Relaxed structures from a DFT study of CpH adsorbed on bare Rh(111)

They can include metastable forms and reference structures, such as a clean host or a free molecule. Learned potentials proposed many of the starting structures, and made any amorphous part.

A slab (C5H6Rh64), relaxed in r2SCAN+rVV10 with the first 32 atoms held:
75
Lattice="10.7142 0 0 -5.3571 9.2788 0 0 0 27" pbc="T T F"
Rh 0 1.546 5
Rh 2.679 1.546 5
Rh 5.357 1.546 5
Rh 8.036 1.546 5
Rh -1.339 3.866 5
Rh 1.339 3.866 5
Rh 4.018 3.866 5
Rh 6.696 3.866 5
Rh -2.679 6.186 5
Rh 0 6.186 5
Rh 2.679 6.186 5
Rh 5.357 6.186 5
Rh -4.018 8.506 5
Rh -1.339 8.506 5
Rh 1.339 8.506 5
Rh 4.018 8.506 5
Rh 1.339 0.773 7.187
Rh 4.018 0.773 7.187
Rh 6.696 0.773 7.187
Rh 9.375 0.773 7.187
Rh 0 3.093 7.187
Rh 2.679 3.093 7.187
Rh 5.357 3.093 7.187
Rh 8.036 3.093 7.187
Rh -1.339 5.413 7.187
Rh 1.339 5.413 7.187
Rh 4.018 5.413 7.187
Rh 6.696 5.413 7.187
Rh -2.679 7.732 7.187
Rh 0 7.732 7.187
Rh 2.679 7.732 7.187
Rh 5.357 7.732 7.187
Rh -0.006 0.009 9.331
Rh 8.032 0.002 9.332
Rh 1.329 2.332 9.339
Rh 4.013 2.322 9.33
Rh 6.699 2.323 9.329
Rh -2.672 4.639 9.341
Rh 2.663 4.642 9.339
Rh 5.359 4.64 9.33
Rh -4.002 6.95 9.338
Rh -1.336 6.952 9.341
Rh 4.006 6.96 9.331
Rh -2.678 9.276 9.33
Rh -0.001 9.274 9.33
Rh -1.342 2.346 9.365
Rh -0.014 4.648 9.359
Rh 1.316 6.949 9.365
Rh -0.002 1.517 11.48
Rh 2.685 1.533 11.48
Rh 5.352 1.549 11.485
Rh 8.019 1.539 11.487
Rh 1.373 3.847 11.502
Rh 4.031 3.867 11.48
Rh 6.67 3.855 11.479
Rh -2.715 6.206 11.474
Rh 2.701 6.203 11.48
Rh 5.35 6.19 11.484
Rh -4.025 8.509 11.484
Rh -1.343 8.533 11.479
Rh 1.337 8.525 11.487
Rh 4.016 8.507 11.485
Rh -1.343 3.845 11.691
Rh 0.016 6.2 11.692
H 1.489 3.78 13.45
C -1.686 4.763 13.642
C -0.949 6.04 13.642
C -0.747 3.688 13.723
C 0.452 5.761 13.724
C 0.622 4.28 13.983
H 7.993 4.697 13.956
H -1.409 6.969 13.957
H -1.003 2.721 14.139
H 1.161 6.467 14.14
H 0.918 4.109 15.031

A slab (C5H6Rh64), relaxed in r2SCAN+rVV10 with the first 32 atoms held:
75
Lattice="10.7142 0 0 -5.3571 9.2788 0 0 0 27" pbc="T T F"
Rh 0 1.546 5
Rh 2.679 1.546 5
Rh 5.357 1.546 5
Rh 8.036 1.546 5
Rh -1.339 3.866 5
Rh 1.339 3.866 5
Rh 4.018 3.866 5
Rh 6.696 3.866 5
Rh -2.679 6.186 5
Rh 0 6.186 5
Rh 2.679 6.186 5
Rh 5.357 6.186 5
Rh -4.018 8.506 5
Rh -1.339 8.506 5
Rh 1.339 8.506 5
Rh 4.018 8.506 5
Rh 1.339 0.773 7.187
Rh 4.018 0.773 7.187
Rh 6.696 0.773 7.187
Rh 9.375 0.773 7.187
Rh 0 3.093 7.187
Rh 2.679 3.093 7.187
Rh 5.357 3.093 7.187
Rh 8.036 3.093 7.187
Rh -1.339 5.413 7.187
Rh 1.339 5.413 7.187
Rh 4.018 5.413 7.187
Rh 6.696 5.413 7.187
Rh -2.679 7.732 7.187
Rh 0 7.732 7.187
Rh 2.679 7.732 7.187
Rh 5.357 7.732 7.187
Rh 8.033 0.004 9.338
Rh -1.326 2.315 9.344
Rh 1.35 2.306 9.348
Rh 4.009 2.314 9.336
Rh 6.686 2.319 9.33
Rh -0.004 4.644 9.341
Rh 2.673 4.637 9.332
Rh 5.352 4.642 9.332
Rh -2.68 4.66 9.343
Rh -4.019 6.967 9.34
Rh -1.351 6.98 9.343
Rh 1.329 6.965 9.334
Rh 4.015 6.965 9.328
Rh -0.023 9.278 9.343
Rh 2.668 0.002 9.361
Rh -5.338 9.271 9.362
Rh -0.027 1.572 11.492
Rh 5.375 1.57 11.474
Rh 8.023 1.557 11.488
Rh -1.351 3.878 11.49
Rh 1.33 3.889 11.485
Rh 4.008 3.879 11.486
Rh 6.691 3.869 11.487
Rh -2.692 6.162 11.487
Rh -0.005 6.193 11.489
Rh 2.667 6.191 11.483
Rh 5.327 6.172 11.478
Rh 1.331 8.51 11.487
Rh 3.975 8.505 11.484
Rh 2.686 1.575 11.585
Rh -4.077 8.483 11.645
Rh -1.333 8.544 11.587
C 2.783 1.078 13.621
C -3.072 8.045 13.603
C -1.965 9 13.565
H 0.623 1.627 13.737
C -4.313 8.736 13.743
H -2.932 6.993 13.843
C 1.351 0.888 14.121
H 3.372 1.855 14.105
H 5.51 8.243 14.116
H -1.033 8.784 14.089
H 1.318 0.991 15.22

A slab (C5H6Rh64), relaxed in rev-vdW-DF2 with the first 32 atoms held:
75
Lattice="10.7806 0 0 -5.3903 9.3363 0 0 0 27.1674" pbc="T T F"
Rh 0 1.556 5.031
Rh 2.696 1.556 5.031
Rh 5.39 1.556 5.031
Rh 8.086 1.556 5.031
Rh -1.347 3.89 5.031
Rh 1.347 3.89 5.031
Rh 4.043 3.89 5.031
Rh 6.737 3.89 5.031
Rh -2.696 6.224 5.031
Rh 0 6.224 5.031
Rh 2.696 6.224 5.031
Rh 5.39 6.224 5.031
Rh -4.043 8.559 5.031
Rh -1.347 8.559 5.031
Rh 1.347 8.559 5.031
Rh 4.043 8.559 5.031
Rh 1.347 0.778 7.232
Rh 4.043 0.778 7.232
Rh 6.737 0.778 7.232
Rh 9.433 0.778 7.232
Rh 0 3.112 7.232
Rh 2.696 3.112 7.232
Rh 5.39 3.112 7.232
Rh 8.086 3.112 7.232
Rh -1.347 5.447 7.232
Rh 1.347 5.447 7.232
Rh 4.043 5.447 7.232
Rh 6.738 5.447 7.232
Rh -2.696 7.78 7.232
Rh 0 7.78 7.232
Rh 2.696 7.78 7.232
Rh 5.39 7.78 7.232
Rh 2.683 0.002 9.423
Rh 5.367 -0.001 9.403
Rh 8.081 0.004 9.397
Rh -1.338 2.331 9.401
Rh 1.357 2.322 9.408
Rh 4.033 2.329 9.398
Rh 6.727 2.334 9.39
Rh -2.699 4.687 9.402
Rh -0.005 4.674 9.4
Rh 2.688 4.666 9.392
Rh 5.384 4.671 9.393
Rh -4.046 7.011 9.402
Rh -1.36 7.023 9.404
Rh 1.336 7.008 9.394
Rh 4.038 7.008 9.389
Rh -5.374 9.33 9.422
Rh 5.409 1.579 11.546
Rh 5.361 6.212 11.55
Rh -0.028 1.581 11.56
Rh 8.074 1.566 11.56
Rh -1.358 3.901 11.562
Rh 1.338 3.911 11.558
Rh 4.032 3.902 11.559
Rh 6.732 3.893 11.559
Rh -2.708 6.201 11.557
Rh -0.006 6.23 11.561
Rh 2.683 6.229 11.556
Rh 1.339 8.563 11.56
Rh 4.001 8.557 11.556
Rh 2.704 1.581 11.652
Rh -4.1 8.538 11.72
Rh -1.342 8.594 11.651
C -1.977 9.042 13.645
C 2.819 1.071 13.704
C -3.099 8.097 13.69
H 0.66 1.653 13.84
C -4.334 8.807 13.834
H -2.969 7.037 13.936
C 1.385 0.899 14.215
H 3.424 1.851 14.18
H 5.542 8.323 14.208
H -1.041 8.815 14.172
H 1.368 0.997 15.324

A slab (C5H6Rh64), relaxed in vdW-DF2 with the first 32 atoms held:
75
Lattice="11.1738 0 0 -5.5869 9.6768 0 0 0 28.1583" pbc="T T F"
Rh 0 1.612 5.215
Rh 2.794 1.612 5.215
Rh 5.587 1.612 5.215
Rh 8.381 1.612 5.215
Rh -1.396 4.032 5.215
Rh 1.396 4.032 5.215
Rh 4.19 4.032 5.215
Rh 6.983 4.032 5.215
Rh -2.794 6.451 5.215
Rh 0 6.451 5.215
Rh 2.794 6.451 5.215
Rh 5.587 6.451 5.215
Rh -4.19 8.871 5.215
Rh -1.396 8.871 5.215
Rh 1.396 8.871 5.215
Rh 4.19 8.871 5.215
Rh 1.396 0.806 7.495
Rh 4.19 0.806 7.495
Rh 6.983 0.806 7.495
Rh 9.777 0.806 7.495
Rh 0 3.226 7.495
Rh 2.794 3.226 7.495
Rh 5.587 3.226 7.495
Rh 8.381 3.226 7.495
Rh -1.396 5.645 7.495
Rh 1.396 5.645 7.495
Rh 4.19 5.645 7.495
Rh 6.983 5.645 7.495
Rh -2.794 8.064 7.495
Rh 0 8.064 7.495
Rh 2.794 8.064 7.495
Rh 5.587 8.064 7.495
Rh 8.376 0.003 9.736
Rh -1.386 2.414 9.732
Rh 1.413 2.401 9.749
Rh 4.178 2.412 9.738
Rh 6.972 2.418 9.725
Rh -0.005 4.843 9.738
Rh 2.787 4.835 9.729
Rh 5.58 4.842 9.732
Rh -2.797 4.857 9.732
Rh -4.191 7.27 9.746
Rh -1.41 7.285 9.745
Rh 1.384 7.264 9.731
Rh 4.187 7.264 9.725
Rh -0.03 9.675 9.743
Rh 2.78 0.003 9.771
Rh -5.559 9.664 9.775
Rh -0.037 1.644 11.962
Rh 5.612 1.64 11.958
Rh 8.368 1.624 11.977
Rh -1.408 4.042 11.978
Rh 4.178 4.049 11.98
Rh 6.979 4.035 11.977
Rh 1.389 4.052 11.976
Rh -2.803 6.414 11.958
Rh 5.558 6.44 11.971
Rh -0.007 6.457 11.98
Rh 2.778 6.457 11.975
Rh 1.385 8.875 11.979
Rh 4.142 8.867 11.975
Rh 2.81 1.649 12.123
Rh -1.397 8.913 12.1
Rh -4.265 8.849 12.203
C 2.962 1.09 14.236
C -2.053 9.393 14.186
C -3.173 8.457 14.292
H 0.8 1.669 14.416
C -4.398 9.16 14.431
H -3.046 7.399 14.48
H -1.093 9.163 14.642
H 3.578 1.863 14.686
C 1.522 0.932 14.78
H 5.872 8.688 14.794
H 1.54 1.034 15.88
